Relaxed surfaces of CdMg4Te5 (P21)

Miller indices refer to the conventional cell with roughly a = 7.9 Å, b = 7.4 Å, c = 12.1 Å, beta = 109.1°. A slab's termination, or an adsorbate's site, needn't be the most stable one. Unless it was free, the lattice is the bulk crystal's, which may come from another functional.

A (001) slab (2 Cd, 8 Mg and 10 Te atoms), relaxed in r2SCAN+rVV10 with the first 4 atoms held:
20
Lattice="7.4608 0 0 0 7.9052 0 0 0 23.5134" pbc="T T F"
Te 0.937 1.347 11.748
Mg 3.728 1.323 11.741
Te 4.61 6.589 11.751
Cd 7.445 6.585 11.751
Te 0.841 1.449 7.026
Te 4.573 6.441 7.03
Mg 3.397 0.876 7.724
Mg 7.126 7.017 7.731
Mg 0.027 2.607 9.393
Te 0.943 5.26 9.44
Mg 3.768 5.278 9.396
Te 4.666 2.617 9.458
Te 4.668 2.633 14.004
Mg 0.022 2.613 14.093
Te 0.939 5.267 14.066
Mg 3.76 5.284 14.104
Cd 3.363 0.848 15.739
Mg 7.109 7.016 15.768
Te 0.793 1.465 16.481
Te 4.567 6.405 16.495

A (001) slab (2 Cd, 8 Mg and 10 Te atoms), relaxed in r2SCAN+rVV10 with the first 4 atoms held:
20
Lattice="7.4608 0 0 0 7.9052 0 0 0 23.5356" pbc="T T F"
Mg 7.459 2.646 11.785
Te 4.667 2.657 11.811
Te 0.931 5.271 11.788
Mg 3.722 5.278 11.79
Te 4.571 2.504 6.998
Te 0.84 5.414 7.066
Mg 7.118 3.075 7.749
Mg 3.394 4.831 7.756
Cd 3.758 1.365 9.422
Mg 0.031 6.564 9.44
Te 0.887 1.33 9.499
Te 4.666 6.557 9.504
Te 0.936 1.314 14.038
Mg 3.754 1.332 14.131
Mg 0.024 6.568 14.13
Te 4.661 6.579 14.069
Cd 7.094 3.1 15.775
Mg 3.381 4.844 15.799
Te 4.522 2.489 16.517
Te 0.836 5.452 16.523

A (001) slab (2 Cd, 8 Mg and 10 Te atoms), relaxed in r2SCAN+rVV10:
20
Lattice="7.4608 0 0 0 7.9052 0 0 0 23.5601" pbc="T T F"
Te 4.648 2.494 7.038
Te 0.92 5.411 6.988
Mg 7.198 3.084 7.739
Mg 3.466 4.83 7.734
Mg 3.834 1.336 9.408
Cd 0.107 6.549 9.413
Te 1.013 1.358 9.482
Te 4.696 6.575 9.487
Te 4.738 2.625 11.747
Mg 0.087 2.628 11.777
Te 1.007 5.28 11.813
Mg 3.817 5.277 11.783
Te 0.966 1.33 14.073
Cd 3.837 1.357 14.147
Te 4.743 6.547 14.078
Mg 0.104 6.569 14.153
Mg 7.196 3.075 15.826
Mg 3.468 4.821 15.821
Te 0.918 5.411 16.522
Te 4.65 2.494 16.572

A (001) slab (4 Cd, 16 Mg and 20 Te atoms), relaxed in r2SCAN+rVV10 with the first 24 atoms held:
40
Lattice="7.4608 0 0 0 7.9052 0 0 0 34.9194" pbc="T T F"
Te 0.937 1.347 11.748
Mg 3.728 1.323 11.741
Te 4.61 6.589 11.751
Cd 7.445 6.585 11.751
Te 4.668 2.649 14.001
Mg 7.457 2.635 14.028
Mg 3.727 5.27 14.036
Te 0.937 5.257 14.063
Te 0.88 1.316 16.314
Cd 3.714 1.321 16.314
Te 4.667 6.559 16.317
Mg 7.458 6.583 16.323
Mg 7.459 2.646 18.596
Te 4.667 2.657 18.622
Te 0.931 5.271 18.599
Mg 3.722 5.278 18.601
Te 0.937 1.304 20.848
Mg 3.729 1.315 20.874
Te 4.661 6.594 20.871
Mg 7.452 6.588 20.869
Mg 3.728 5.283 23.147
Te 4.61 2.644 23.157
Cd 7.445 2.64 23.157
Te 0.937 5.307 23.154
Te 0.841 1.449 7.026
Te 4.573 6.441 7.03
Mg 3.397 0.876 7.724
Mg 7.126 7.017 7.731
Mg 0.027 2.607 9.393
Te 0.943 5.26 9.44
Mg 3.768 5.278 9.396
Te 4.666 2.617 9.458
Te 4.668 6.593 25.41
Te 0.939 1.322 25.472
Mg 3.76 1.339 25.51
Mg 0.022 6.574 25.499
Cd 3.363 4.808 27.145
Mg 7.109 3.071 27.174
Te 4.567 2.46 27.901
Te 0.793 5.425 27.887

A (001) slab (4 Cd, 16 Mg and 20 Te atoms), relaxed in r2SCAN+rVV10 with the first 24 atoms held:
40
Lattice="7.4608 0 0 0 7.9052 0 0 0 34.9416" pbc="T T F"
Mg 7.459 2.646 11.785
Te 4.667 2.657 11.811
Te 0.931 5.271 11.788
Mg 3.722 5.278 11.79
Te 0.937 1.304 14.037
Mg 3.729 1.315 14.063
Te 4.661 6.594 14.06
Mg 7.452 6.588 14.058
Te 4.61 2.644 16.345
Cd 7.445 2.64 16.346
Te 0.937 5.307 16.342
Mg 3.728 5.283 16.336
Mg 3.727 1.325 18.631
Te 4.668 6.609 18.596
Mg 7.457 6.596 18.623
Te 0.937 1.312 18.658
Te 4.667 2.614 20.911
Mg 7.458 2.638 20.918
Te 0.88 5.277 20.908
Cd 3.714 5.281 20.908
Te 0.931 1.327 23.194
Mg 3.722 1.333 23.196
Te 4.667 6.617 23.217
Mg 7.459 6.606 23.191
Te 4.571 2.504 6.998
Te 0.84 5.414 7.066
Mg 7.118 3.075 7.749
Mg 3.394 4.831 7.756
Cd 3.758 1.365 9.422
Mg 0.031 6.564 9.44
Te 0.887 1.33 9.499
Te 4.666 6.557 9.504
Te 0.936 5.275 25.444
Mg 0.024 2.624 25.536
Te 4.661 2.634 25.475
Mg 3.754 5.292 25.537
Mg 3.381 0.9 27.205
Cd 7.094 7.06 27.181
Te 0.836 1.507 27.929
Te 4.522 6.45 27.923
